Relaxed structures: Ba2BiI

Films of Ba2BiI were cut with (10-10) or (11-20) faces. Each has the bulk's composition, and bare surfaces. Indices refer to the conventional cell of the ordered crystal (R-3m). The in-plane lattice was held at the bulk's, and all atoms relaxed.

The (10-10) surface of Ba2BiI (R-3m), 13.1 Å film, relaxed in r2SCAN:
36
Lattice="5.1388 0 0 0 24.9072 0 0 0 24.6739" pbc="T T F"
Ba 2.569 2.539 6.547
Bi 2.569 9.778 6.569
Ba 2.569 13.494 6.577
I 2.569 20.718 6.784
Ba 0 22.907 7.726
Bi 0 15.379 7.814
I 0 4.553 7.917
Ba 0 10.775 8.659
Bi 2.569 0.244 8.846
Ba 2.569 17.593 8.844
Ba 2.569 7.215 9.074
I 2.569 12.437 10.372
I 0 20.808 10.485
Ba 0 2.024 10.754
Bi 0 8.332 11.199
Ba 0 14.611 11.27
Ba 2.569 23.149 11.83
I 2.569 4.151 12.337
Bi 2.569 16.605 12.337
Ba 2.569 10.061 12.844
Ba 0 18.598 13.404
Bi 0 24.878 13.475
Ba 0 6.278 13.92
I 0 12.402 14.189
I 2.569 20.772 14.301
Ba 2.569 1.087 15.6
Bi 2.569 8.059 15.828
Ba 2.569 15.617 15.829
Ba 0 22.434 16.015
I 0 3.749 16.757
Ba 0 10.302 16.948
Bi 0 17.831 16.86
I 2.569 12.492 17.89
Ba 2.569 5.763 18.127
Ba 2.569 19.716 18.097
Bi 2.569 23.432 18.105

The (10-10) surface of Ba2BiI (R-3m), 13.1 Å film, relaxed in PBEsol:
36
Lattice="5.0554 0 0 0 24.2709 0 0 0 24.6739" pbc="T T F"
Ba 2.528 2.498 6.582
Bi 2.528 9.408 6.674
Ba 2.528 13.101 6.729
I 2.528 20.195 6.863
Ba 0 22.339 7.777
Bi 0 14.988 7.909
I 0 4.451 7.96
Ba 0 10.454 8.708
Bi 2.528 0.259 8.888
Ba 2.528 17.199 8.929
Ba 2.528 6.938 9.211
I 2.528 12.106 10.347
I 0 20.218 10.466
Ba 0 2.023 10.733
Bi 0 8.122 11.279
Ba 0 14.201 11.294
Ba 2.528 22.507 11.802
I 2.528 4.045 12.337
Bi 2.528 16.181 12.337
Ba 2.528 9.854 12.872
Ba 0 18.161 13.38
Bi 0 24.24 13.395
Ba 0 6.068 13.94
I 0 12.143 14.208
I 2.528 20.255 14.326
Ba 2.528 1.152 15.462
Ba 2.528 15.163 15.745
Bi 2.528 7.832 15.786
Ba 0 21.907 15.966
I 0 3.639 16.714
Bi 0 17.373 16.765
Ba 0 10.022 16.896
I 2.528 12.166 17.811
Ba 2.528 19.26 17.945
Bi 2.528 22.954 18
Ba 2.528 5.593 18.092

The (11-20) surface of Ba2BiI (R-3m), 12.6 Å film, relaxed in r2SCAN:
20
Lattice="8.8166 0.0238 0 -3.0178 8.3735 0 0 0 23.1099" pbc="T T F"
Bi -1.509 4.187 6.356
Ba 1.196 2.161 6.609
Ba 4.603 6.237 6.609
I 4.408 0.012 6.65
Bi 0 0 8.933
Ba 6.069 2.207 8.917
Ba -0.27 6.19 8.917
I 2.899 4.199 9.022
I 4.408 0.012 11.555
Ba 1.176 2.001 11.555
Bi -1.509 4.187 11.555
Ba 4.623 6.396 11.555
I 2.899 4.199 14.088
Bi 0 0 14.177
Ba 6.069 2.207 14.193
Ba -0.27 6.19 14.193
I 4.408 0.012 16.459
Ba 1.196 2.161 16.501
Ba 4.603 6.237 16.501
Bi -1.509 4.187 16.754

The (11-20) surface of Ba2BiI (R-3m), 12.6 Å film, relaxed in PBEsol:
20
Lattice="8.6007 -0.0028 0 -2.9688 8.2376 0 0 0 23.1099" pbc="T T F"
Bi -1.484 4.119 6.441
I 4.3 -0.001 6.698
Ba 1.196 2.113 6.673
Ba 4.435 6.122 6.673
Bi 0 0 8.979
Ba 5.884 2.141 8.964
Ba -0.252 6.093 8.964
I 2.816 4.117 9.057
I 4.3 -0.001 11.555
Ba 1.176 1.974 11.555
Bi -1.484 4.119 11.555
Ba 4.456 6.26 11.555
Bi 0 0 14.131
Ba 5.884 2.141 14.146
I 2.816 4.117 14.053
Ba -0.252 6.093 14.146
I 4.3 -0.001 16.412
Ba 1.196 2.113 16.437
Ba 4.435 6.122 16.437
Bi -1.484 4.119 16.669
